Relaxed surfaces of AlCdPd2 (Fm-3m)

Miller indices refer to the conventional cell with roughly a = 6.3 Å. A slab's termination, or an adsorbate's site, needn't be the most stable one. Unless it was free, the lattice is the bulk crystal's, which may come from another functional.

A (110) slab (7 Al, 7 Cd and 14 Pd atoms), relaxed in r2SCAN:
28
Lattice="4.4541 0 0 0 6.299 0 0 0 27.7422" pbc="T T F"
Cd 0 3.15 6.885
Al 0 0 7.311
Pd 2.227 1.524 7.328
Pd 2.227 4.775 7.328
Pd 0 1.635 9.381
Al 2.227 3.15 9.373
Pd 0 4.664 9.381
Cd 2.227 0 9.509
Al 0 0 11.637
Cd 0 3.15 11.648
Pd 2.227 1.595 11.654
Pd 2.227 4.704 11.654
Cd 2.227 0 13.871
Pd 0 1.571 13.871
Al 2.227 3.15 13.871
Pd 0 4.728 13.871
Al 0 0 16.105
Pd 2.227 1.595 16.088
Cd 0 3.15 16.094
Pd 2.227 4.704 16.088
Cd 2.227 0 18.233
Pd 0 1.635 18.361
Al 2.227 3.15 18.369
Pd 0 4.664 18.361
Al 0 0 20.431
Pd 2.227 1.524 20.414
Pd 2.227 4.775 20.414
Cd 0 3.15 20.857

A (531) slab (20 Al, 20 Cd and 40 Pd atoms), relaxed in r2SCAN with the first 30 atoms held:
80
Lattice="7.7147 0 0 2.5716 15.2136 0 0 0 25.0273" pbc="T T F"
Pd 2.572 6.085 10.65
Pd 3.857 13.692 10.65
Al 5.143 6.955 10.917
Al 6.429 14.562 10.917
Pd 6.429 0.217 11.183
Pd 7.715 7.824 11.183
Cd 1.286 1.087 11.449
Cd 2.572 8.693 11.449
Pd 3.857 1.956 11.715
Pd 5.143 9.563 11.715
Al 6.429 2.825 11.981
Al 7.715 10.432 11.981
Pd 1.286 3.695 12.247
Pd 2.572 11.302 12.247
Cd 3.857 4.564 12.514
Cd 5.143 12.171 12.514
Pd 6.429 5.433 12.78
Pd 7.715 13.04 12.78
Al 1.286 6.303 13.046
Al 2.572 13.91 13.046
Pd 3.857 7.172 13.312
Pd 5.143 14.779 13.312
Cd 5.143 0.435 13.578
Cd 6.429 8.041 13.578
Pd 7.715 1.304 13.845
Pd 9 8.911 13.845
Al 2.572 2.173 14.111
Al 3.857 9.78 14.111
Pd 5.143 3.043 14.377
Pd 6.429 10.649 14.377
Cd 2.628 10.087 7.145
Pd 3.799 3.448 7.735
Pd 5.079 11.103 7.754
Cd 5.1 13.742 7.921
Al 6.398 4.166 8.004
Cd 3.797 6.084 7.977
Al 7.683 11.829 7.967
Pd 1.21 4.969 8.142
Pd 2.509 12.642 8.133
Pd 6.42 6.601 8.66
Pd 7.714 14.241 8.669
Al 8.958 7.475 8.876
Al 2.581 15.151 8.874
Pd 2.577 0.914 9.133
Cd 5.221 1.661 9.095
Pd 3.8 8.521 9.085
Cd 6.443 9.241 9.066
Pd 7.79 2.515 9.437
Pd 8.966 10.117 9.513
Al 2.509 3.455 9.835
Al 3.828 11.103 9.9
Pd 5.059 4.302 10.144
Pd 6.389 11.895 10.157
Cd 7.688 5.137 10.468
Cd 8.987 12.762 10.468
Cd 7.728 3.973 14.56
Cd 9.027 11.598 14.559
Pd 2.612 4.84 14.87
Pd 3.942 12.433 14.883
Al 5.173 5.632 15.127
Al 6.491 13.28 15.192
Pd 7.749 6.617 15.514
Pd 8.925 14.22 15.59
Pd 3.852 0.608 15.895
Pd 5.201 8.214 15.942
Cd 3.779 15.073 15.932
Cd 2.557 7.494 15.961
Al 6.419 1.584 16.153
Al 7.757 9.26 16.152
Pd 1.286 2.493 16.359
Pd 2.58 10.134 16.367
Pd 6.491 4.093 16.894
Pd 7.79 11.766 16.885
Al 2.603 12.569 17.024
Cd 3.9 2.993 17.106
Al 1.317 4.906 17.06
Cd 5.203 10.65 17.05
Pd 3.921 5.632 17.274
Pd 5.201 13.287 17.292
Cd 6.372 6.648 17.882

A (331) slab (16 Al, 16 Cd and 32 Pd atoms), relaxed in r2SCAN with the first 22 atoms held:
64
Lattice="4.4541 0 0 0 19.4149 0 0 0 25.9407" pbc="T T F"
Pd 2.227 5.62 11.164
Pd 0 15.328 11.164
Cd 0 4.087 11.525
Cd 2.227 13.795 11.525
Pd 2.227 2.555 11.887
Pd 0 12.262 11.887
Al 0 1.022 12.248
Al 2.227 10.729 12.248
Pd 0 9.197 12.609
Pd 2.227 18.904 12.609
Cd 2.227 7.664 12.97
Cd 0 17.371 12.97
Pd 0 6.131 13.332
Pd 2.227 15.838 13.332
Al 2.227 4.598 13.693
Al 0 14.306 13.693
Pd 0 3.066 14.054
Pd 2.227 12.773 14.054
Cd 2.227 1.533 14.415
Cd 0 11.24 14.415
Pd 0 0 14.777
Pd 2.227 9.707 14.777
Cd 0 3.062 7.157
Pd 2.227 1.488 7.747
Pd 0 11.137 7.762
Al 0 19.41 8.037
Al 2.227 9.769 8.105
Cd 2.227 6.577 8.298
Cd 0 16.285 8.313
Pd 0 8.215 8.429
Pd 2.227 17.943 8.375
Pd 0 5.107 9.039
Pd 2.227 14.843 9.076
Al 0 13.292 9.281
Al 2.227 3.6 9.357
Pd 2.227 11.9 9.555
Pd 0 2.067 9.723
Cd 2.227 0.496 10.174
Cd 0 10.238 10.18
Pd 2.227 8.583 10.437
Pd 0 18.3 10.422
Al 2.227 16.827 10.733
Al 0 7.121 10.769
Al 0 8.208 15.208
Al 2.227 17.914 15.172
Pd 2.227 6.735 15.519
Pd 0 16.452 15.504
Cd 0 5.124 15.767
Cd 2.227 14.796 15.761
Pd 2.227 3.554 16.218
Pd 0 13.135 16.386
Al 0 2.02 16.584
Al 2.227 11.743 16.659
Pd 2.227 0.513 16.902
Pd 0 10.192 16.865
Pd 2.227 16.82 17.512
Pd 0 7.092 17.566
Cd 2.227 8.75 17.628
Cd 0 18.458 17.643
Al 0 15.266 17.836
Al 2.227 5.625 17.904
Pd 0 4.132 18.194
Pd 2.227 13.898 18.179
Cd 2.227 2.558 18.784

A (331) slab (8 Al, 8 Cd and 16 Pd atoms), relaxed in r2SCAN with the first 12 atoms held:
32
Lattice="4.4541 0 0 2.227 9.7074 0 0 0 25.5795" pbc="T T F"
Al 4.454 7.153 10.803
Pd 2.227 5.62 11.164
Cd 4.454 4.087 11.525
Pd 2.227 2.555 11.887
Al 4.454 1.022 12.248
Pd 4.454 9.197 12.609
Cd 2.227 7.664 12.97
Pd 4.454 6.131 13.332
Al 2.227 4.598 13.693
Pd 4.454 3.066 14.054
Cd 2.227 1.533 14.415
Pd 0 0 14.777
Cd 4.454 3.084 7.182
Pd 2.227 1.495 7.756
Al 2.227 9.698 8.041
Cd 2.227 6.568 8.297
Pd 4.454 8.228 8.387
Pd 4.454 5.131 9.061
Al 2.227 3.607 9.372
Pd 4.454 2.064 9.732
Cd 2.227 0.494 10.176
Pd 2.227 8.577 10.413
Al 4.454 8.202 15.177
Pd 2.227 6.714 15.491
Cd 4.454 5.071 15.76
Pd 2.227 3.409 16.403
Al 4.454 2.023 16.658
Pd 2.227 0.465 16.858
Pd 4.454 7.086 17.509
Cd 2.227 8.717 17.605
Al 2.227 5.55 17.845
Pd 4.454 4.179 18.182

A (531) slab (10 Al, 10 Cd and 20 Pd atoms), relaxed in r2SCAN with the first 16 atoms held:
40
Lattice="7.7147 0 0 -1.2858 7.6068 0 0 0 24.7611" pbc="T T F"
Cd 1.286 6.737 10.384
Pd 1.286 1.521 10.65
Al 0 3.912 10.917
Pd 6.429 6.303 11.183
Cd 6.429 1.087 11.449
Pd 5.143 3.477 11.715
Al 3.857 5.868 11.981
Pd 3.857 0.652 12.247
Cd 2.572 3.043 12.514
Pd 1.286 5.433 12.78
Al 1.286 0.217 13.046
Pd 0 2.608 13.312
Cd 6.429 4.999 13.578
Pd 5.143 7.389 13.845
Al 5.143 2.173 14.111
Pd 3.857 4.564 14.377
Cd 5.068 0.941 7.154
Pd 3.6 3.164 7.75
Cd 1.001 2.699 7.883
Al 2.467 5.6 7.957
Pd 2.546 0.364 8.067
Pd 0.076 5.193 8.619
Al -1.209 7.598 8.861
Pd 6.365 2.362 9.108
Cd 5.191 4.83 9.083
Pd 3.92 7.176 9.526
Al 3.818 1.921 9.889
Pd 2.594 4.316 10.158
Cd 2.492 6.962 14.557
Pd 2.502 1.798 14.873
Al 1.249 4.186 15.187
Pd -0.081 6.434 15.585
Cd -0.076 1.213 15.944
Pd 6.473 3.707 15.901
Al 5.058 6.065 16.153
Pd 5.025 0.838 16.359
Pd 2.557 5.704 16.87
Al 2.617 0.454 17.012
Cd 4.076 3.332 17.034
Pd 1.475 2.906 17.279

A (210) slab (16 Al, 16 Cd and 32 Pd atoms), relaxed in r2SCAN:
64
Lattice="6.299 0 0 0 14.085 0 0 0 25.648" pbc="T T F"
Cd 0 6.964 7.217
Al 0 13.746 7.602
Pd 1.466 4.79 8.023
Pd 4.833 4.79 8.023
Cd 0 2.553 8.091
Pd 1.581 11.929 8.177
Pd 4.718 11.929 8.177
Cd 3.15 9.687 8.312
Al 3.15 2.866 8.663
Al 0 9.961 8.772
Pd 1.663 0.687 9.214
Pd 4.636 0.687 9.214
Pd 1.471 7.838 9.384
Pd 4.828 7.838 9.384
Cd 3.15 5.714 9.847
Al 0 5.587 9.961
Al 3.15 12.706 10.048
Cd 0 12.679 10.231
Pd 1.509 3.45 10.589
Pd 4.79 3.45 10.589
Pd 1.655 10.519 10.764
Pd 4.644 10.519 10.764
Al 0 1.37 11.309
Cd 3.15 1.409 11.386
Al 3.15 8.422 11.409
Cd 0 8.479 11.563
Pd 1.58 6.273 12.003
Pd 4.719 6.273 12.003
Pd 1.624 13.391 12.215
Pd 4.675 13.391 12.215
Cd 0 4.212 12.748
Al 3.15 4.204 12.699
Al 0 11.29 12.949
Cd 3.15 11.282 12.9
Pd 1.526 2.102 13.433
Pd 4.773 2.102 13.433
Pd 1.57 9.22 13.645
Pd 4.729 9.22 13.645
Cd 3.15 7.014 14.085
Al 0 7.071 14.239
Cd 0 -0.001 14.262
Al 3.15 0.039 14.339
Pd 1.495 4.975 14.884
Pd 4.804 4.975 14.884
Pd 1.64 12.044 15.059
Pd 4.659 12.044 15.059
Cd 3.15 2.815 15.417
Al 0 2.788 15.6
Al 3.15 9.907 15.687
Cd 0 9.78 15.801
Pd 1.679 7.655 16.264
Pd 4.62 7.655 16.264
Pd 1.486 0.721 16.434
Pd 4.813 0.721 16.434
Al 3.15 5.532 16.876
Al 0 12.627 16.985
Cd 0 5.806 17.336
Pd 1.569 3.564 17.472
Pd 4.731 3.564 17.472
Pd 1.683 10.703 17.625
Pd 4.616 10.703 17.625
Cd 3.15 12.94 17.557
Al 3.15 1.747 18.046
Cd 3.15 8.529 18.431

A (100) slab (10 Al, 10 Cd and 20 Pd atoms), relaxed in r2SCAN:
40
Lattice="6.299 0 0 0 6.299 0 0 0 30.1275" pbc="T T F"
Pd 1.575 1.575 7.516
Pd 1.575 4.724 7.516
Cd 3.489 0 8.468
Cd 5.96 3.15 8.468
Al 0.169 0 8.91
Al 2.981 3.15 8.91
Pd 4.724 1.575 10.274
Pd 4.724 4.724 10.274
Pd 1.575 1.575 10.404
Pd 1.575 4.724 10.404
Al 3.158 0 11.898
Cd 6.246 0 11.926
Cd 3.202 3.15 11.926
Al 6.29 3.15 11.898
Pd 1.575 1.575 13.461
Pd 4.724 1.575 13.525
Pd 1.575 4.724 13.461
Pd 4.724 4.724 13.525
Al 0.018 0 15.064
Cd 3.116 0 15.064
Cd 0.034 3.15 15.064
Al 3.132 3.15 15.064
Pd 4.724 1.575 16.603
Pd 4.724 4.724 16.603
Pd 1.575 1.575 16.666
Pd 1.575 4.724 16.666
Al 3.158 0 18.229
Cd 6.246 0 18.201
Cd 3.202 3.15 18.201
Al 6.29 3.15 18.229
Pd 1.575 1.575 19.724
Pd 1.575 4.724 19.724
Pd 4.724 1.575 19.854
Pd 4.724 4.724 19.854
Al 0.169 0 21.218
Al 2.981 3.15 21.218
Cd 3.489 0 21.659
Cd 5.96 3.15 21.659
Pd 1.575 1.575 22.611
Pd 1.575 4.724 22.611

A (210) slab (8 Al, 8 Cd and 16 Pd atoms), relaxed in r2SCAN with the first 12 atoms held:
32
Lattice="6.299 0 0 -3.1495 7.0425 0 0 0 24.9438" pbc="T T F"
Pd 1.575 0.704 10.711
Pd 4.724 0.704 10.711
Al 0 5.634 11.416
Cd 3.15 5.634 11.416
Pd -1.575 3.521 12.12
Pd 1.575 3.521 12.12
Al 0 1.409 12.824
Cd 3.15 1.409 12.824
Pd -1.575 6.338 13.528
Pd 1.575 6.338 13.528
Cd 0 4.226 14.233
Al 3.15 4.226 14.233
Cd 3.15 4.136 7.125
Al 0 4.013 7.518
Pd 1.558 2.129 8.072
Pd 4.741 2.129 8.072
Cd 0 6.994 8.176
Al 0 0.13 8.687
Pd -1.606 5.064 9.228
Pd 1.606 5.064 9.228
Al 3.15 2.82 10.032
Cd 0 2.901 10.104
Pd 1.62 2.116 14.963
Pd 4.679 2.116 14.963
Cd 3.15 6.92 15.668
Al 0 6.981 15.669
Pd -1.475 4.87 16.342
Pd 1.475 4.87 16.342
Al 0 2.741 16.924
Cd 3.15 3.027 17.374
Pd 1.645 0.801 17.523
Pd 4.654 0.801 17.523

A (221) slab (10 Al, 10 Cd and 20 Pd atoms), relaxed in r2SCAN with the first 14 atoms held:
40
Lattice="4.4541 0 0 0 13.3622 0 0 0 24.8784" pbc="T T F"
Cd 0 4.454 10.864
Al 2.227 11.135 10.864
Pd 2.227 2.969 11.389
Pd 0 9.65 11.389
Al 0 1.485 11.914
Cd 2.227 8.166 11.914
Pd 2.227 0 12.439
Pd 0 6.681 12.439
Al 2.227 5.196 12.964
Cd 0 11.878 12.964
Pd 0 3.712 13.489
Pd 2.227 10.393 13.489
Cd 2.227 2.227 14.014
Al 0 8.908 14.014
Pd 2.227 1.401 7.406
Cd 2.227 6.785 7.65
Al 0 0.08 7.883
Pd 0 5.257 8.357
Cd 0 10.3 8.424
Pd 2.227 11.932 8.393
Al 2.227 3.695 8.69
Pd 0 2.357 9.105
Pd 2.227 8.96 9.355
Al 0 7.463 9.798
Cd 2.227 0.776 9.91
Pd 2.227 5.959 10.279
Pd 0 12.529 10.348
Pd 2.227 7.514 14.531
Pd 0 0.722 14.599
Cd 0 5.905 14.969
Al 2.227 12.58 15.08
Pd 0 11.084 15.523
Pd 2.227 4.324 15.773
Al 0 2.986 16.188
Pd 2.227 1.424 16.522
Pd 0 8.111 16.485
Cd 2.227 9.743 16.454
Al 2.227 6.601 16.996
Cd 0 13.259 17.228
Pd 0 5.28 17.473

A (310) slab (11 Al, 11 Cd and 22 Pd atoms), relaxed in r2SCAN:
44
Lattice="6.299 0 0 0 9.9596 0 0 0 24.3396" pbc="T T F"
Cd 0 6.777 7.067
Pd 1.618 2.063 7.45
Pd 4.681 2.063 7.45
Al 3.15 6.766 7.504
Cd 3.15 9.838 7.761
Al 0 0.202 8.25
Pd 1.629 4.96 8.291
Pd 4.67 4.96 8.291
Pd 1.52 8.032 8.994
Pd 4.779 8.032 8.994
Al 3.15 3.023 9.229
Cd 0 3.023 9.314
Pd 1.668 0.932 10.139
Pd 4.631 0.932 10.139
Al 0 5.961 10.168
Cd 3.15 6.077 10.256
Al 3.15 8.922 11.101
Cd 0 8.965 11.083
Pd 1.596 4.033 11.251
Pd 4.703 4.033 11.251
Al 0 1.992 12.17
Cd 3.15 1.992 12.17
Pd 1.497 6.972 12.17
Pd 4.802 6.972 12.17
Pd 1.596 9.911 13.088
Pd 4.703 9.911 13.088
Al 3.15 5.022 13.239
Cd 0 4.979 13.256
Cd 3.15 7.867 14.084
Pd 1.668 3.052 14.2
Pd 4.631 3.052 14.2
Al 0 7.983 14.171
Cd 0 0.961 15.025
Al 3.15 0.961 15.11
Pd 1.52 5.912 15.346
Pd 4.779 5.912 15.346
Pd 1.629 8.983 16.049
Pd 4.67 8.983 16.049
Al 0 3.781 16.09
Cd 3.15 4.106 16.579
Al 3.15 7.177 16.836
Pd 1.618 1.921 16.889
Pd 4.681 1.921 16.889
Cd 0 7.167 17.272

A (311) slab (14 Al, 14 Cd and 28 Pd atoms), relaxed in r2SCAN with the first 22 atoms held:
56
Lattice="7.7147 0 0 2.5716 8.5289 0 0 0 27.6746" pbc="T T F"
Al 0 0 11.463
Al 1.286 4.264 11.463
Pd 5.143 0.775 11.938
Pd 6.429 5.04 11.938
Cd 2.572 1.551 12.413
Cd 3.857 5.815 12.413
Pd 7.715 2.326 12.888
Pd 9 6.591 12.888
Al 5.143 3.101 13.362
Al 6.429 7.366 13.362
Pd 2.572 3.877 13.837
Pd 3.857 8.141 13.837
Cd 6.429 0.388 14.312
Cd 7.715 4.652 14.312
Pd 3.857 1.163 14.787
Pd 5.143 5.427 14.787
Al 1.286 1.938 15.262
Al 2.572 6.203 15.262
Pd 6.429 2.714 15.737
Pd 7.715 6.978 15.737
Cd 3.857 3.489 16.211
Cd 5.143 7.754 16.211
Pd 3.828 5.807 7.556
Al 9.037 6.577 7.945
Al 7.441 2.403 8.018
Pd 5.107 3.18 8.296
Cd 2.407 3.666 8.269
Pd 6.487 7.293 8.258
Cd 3.884 8.366 8.282
Pd 6.37 0.383 9.025
Pd 7.691 4.674 9.065
Al 3.888 1.139 9.459
Al 5.197 5.441 9.566
Pd 1.264 1.927 10.041
Pd 2.588 6.211 10.073
Cd 6.375 2.72 10.602
Cd 7.703 6.99 10.584
Pd 3.719 3.515 10.859
Pd 5.042 7.803 10.853
Pd 9.023 4.383 16.685
Pd 10.248 8.419 16.684
Al 5.147 0.748 17.172
Al 6.427 5.066 17.161
Pd 2.643 1.528 17.625
Pd 3.855 5.819 17.73
Cd 7.695 2.332 17.989
Cd 9.03 6.585 18.433
Pd 5.052 3.143 18.606
Pd 6.372 7.377 18.593
Al 2.503 3.811 18.944
Al 3.846 8.225 18.948
Pd 6.402 0.52 19.367
Pd 7.624 4.558 19.364
Cd 5.163 5.44 20.106
Cd 3.909 1.139 20.171
Pd 1.332 1.917 20.193

A (221) slab (10 Al, 10 Cd and 20 Pd atoms), relaxed in r2SCAN with the first 16 atoms held:
40
Lattice="4.4541 0 0 0 13.3622 0 0 0 25.4033" pbc="T T F"
Pd 2.227 5.939 10.864
Pd 0 12.62 10.864
Cd 0 4.454 11.389
Al 2.227 11.135 11.389
Pd 2.227 2.969 11.914
Pd 0 9.65 11.914
Al 0 1.485 12.439
Cd 2.227 8.166 12.439
Pd 2.227 0 12.964
Pd 0 6.681 12.964
Al 2.227 5.196 13.489
Cd 0 11.878 13.489
Pd 0 3.712 14.014
Pd 2.227 10.393 14.014
Cd 2.227 2.227 14.539
Al 0 8.908 14.539
Cd 0 2.955 7.161
Pd 2.227 1.43 7.895
Cd 2.227 6.71 8.188
Al 0 13.35 8.356
Pd 0 5.182 8.839
Pd 2.227 11.929 8.905
Cd 0 10.288 8.98
Al 2.227 3.713 9.284
Pd 0 2.245 9.819
Pd 2.227 8.93 9.88
Al 0 7.455 10.316
Cd 2.227 0.757 10.426
Pd 2.227 7.487 15.043
Pd 0 0.63 15.307
Cd 0 5.894 15.492
Al 2.227 12.626 15.69
Pd 0 11.064 16.011
Pd 2.227 4.35 16.268
Al 0 2.924 16.689
Cd 2.227 9.716 16.93
Pd 2.227 1.516 17.031
Pd 0 8.088 17.007
Al 2.227 6.588 17.528
Pd 0 5.251 17.987

A (311) slab (14 Al, 14 Cd and 28 Pd atoms), relaxed in r2SCAN:
56
Lattice="7.7147 0 0 2.5716 8.5289 0 0 0 27.6746" pbc="T T F"
Al 7.476 0.079 7.583
Pd 5.121 0.78 7.936
Cd 2.486 1.583 7.921
Pd 6.352 5.063 7.863
Cd 3.759 5.813 7.921
Pd 7.665 2.269 8.699
Pd 9.004 6.67 8.701
Al 5.176 3.114 9.044
Al 6.479 7.322 9.061
Pd 2.674 3.84 9.527
Pd 3.904 8.109 9.53
Cd 7.818 4.623 10.001
Cd 6.414 0.399 10.244
Pd 3.745 1.182 10.422
Pd 5.101 5.443 10.422
Al 1.285 1.953 10.982
Al 2.584 6.178 10.966
Pd 6.45 2.785 11.483
Pd 7.705 6.912 11.479
Cd 3.877 3.481 11.918
Cd 5.174 7.737 11.921
Pd 1.31 4.258 12.418
Pd 2.643 8.508 12.481
Al 5.125 0.782 12.915
Al 6.398 5.05 12.867
Pd 2.583 1.546 13.348
Pd 3.852 5.809 13.352
Cd 7.715 2.326 13.837
Cd 9 6.591 13.837
Pd 5.132 3.106 14.327
Pd 6.434 7.372 14.323
Al 2.59 3.87 14.759
Al 3.888 8.131 14.807
Pd 7.644 4.673 15.193
Pd 6.405 0.394 15.256
Cd 3.838 1.171 15.757
Cd 5.112 5.444 15.754
Pd 1.265 1.868 16.192
Pd 2.581 6.269 16.195
Al 6.43 2.699 16.692
Al 7.702 7.003 16.708
Pd 3.969 3.47 17.252
Pd 5.186 7.738 17.252
Cd 1.3 4.254 17.431
Cd 7.611 0.029 17.674
Pd 5.041 0.812 18.148
Pd 6.382 5.072 18.144
Al 2.539 1.538 18.631
Al 3.807 5.859 18.613
Pd 7.764 2.383 18.976
Pd 8.997 6.511 18.974
Pd 2.594 3.872 19.738
Cd 5.229 3.069 19.754
Cd 6.527 7.368 19.754
Pd 3.935 8.118 19.812
Al 7.954 4.573 20.091

A (111) slab (8 Al, 8 Cd and 16 Pd atoms), relaxed in r2SCAN with the first 14 atoms held:
32
Lattice="4.4541 0 0 0 7.7147 0 0 0 28.927" pbc="T T F"
Al 0 2.572 11.736
Al 2.227 6.429 11.736
Pd 2.227 1.286 12.645
Pd 0 5.143 12.645
Cd 0 0 13.554
Cd 2.227 3.857 13.554
Pd 0 2.572 14.463
Pd 2.227 6.429 14.463
Al 2.227 1.286 15.373
Al 0 5.143 15.373
Pd 0 0 16.282
Pd 2.227 3.857 16.282
Cd 0 2.572 17.191
Cd 2.227 6.429 17.191
Pd 0 5.13 7.455
Al 2.227 3.942 8.173
Al 0 7.55 8.297
Pd 0 2.591 8.924
Pd 2.227 6.392 8.994
Cd 2.227 1.287 9.669
Cd 0 5.121 10.037
Pd 0 0.079 10.84
Pd 2.227 3.763 10.859
Pd 0 5.158 18.146
Pd 2.227 1.271 18.189
Al 2.227 3.845 18.898
Al 0 0.016 19.051
Pd 2.227 6.451 19.846
Pd 0 2.557 19.892
Cd 2.227 1.183 21.013
Cd 0 5.345 21.05
Pd 2.227 3.857 21.256

A (211) slab (8 Al, 8 Cd and 16 Pd atoms), relaxed in r2SCAN with the first 16 atoms held:
32
Lattice="4.4541 0 0 0 10.9102 0 0 0 23.3805" pbc="T T F"
Pd 2.227 0.909 9.762
Al 2.227 3.637 9.762
Pd 2.227 6.364 9.762
Cd 2.227 9.092 9.762
Al 0 0 11.047
Pd 0 2.728 11.047
Cd 0 5.455 11.047
Pd 0 8.183 11.047
Cd 2.227 1.818 12.333
Pd 2.227 4.546 12.333
Al 2.227 7.273 12.333
Pd 2.227 10.001 12.333
Pd 0 0.909 13.619
Al 0 3.637 13.619
Pd 0 6.364 13.619
Cd 0 9.092 13.619
Cd 2.227 5.475 7.054
Pd 2.227 8.191 7.321
Pd 2.227 2.814 7.443
Al 2.227 10.803 7.425
Cd 0 1.733 8.277
Pd 0 9.9 8.323
Al 0 7.279 8.39
Pd 0 4.574 8.49
Pd 2.227 2.699 14.891
Al 2.227 10.905 14.99
Cd 2.227 5.54 15.103
Pd 2.227 8.284 15.058
Pd 0 4.46 15.937
Al 0 7.381 15.955
Pd 0 9.993 16.059
Cd 0 1.799 16.326
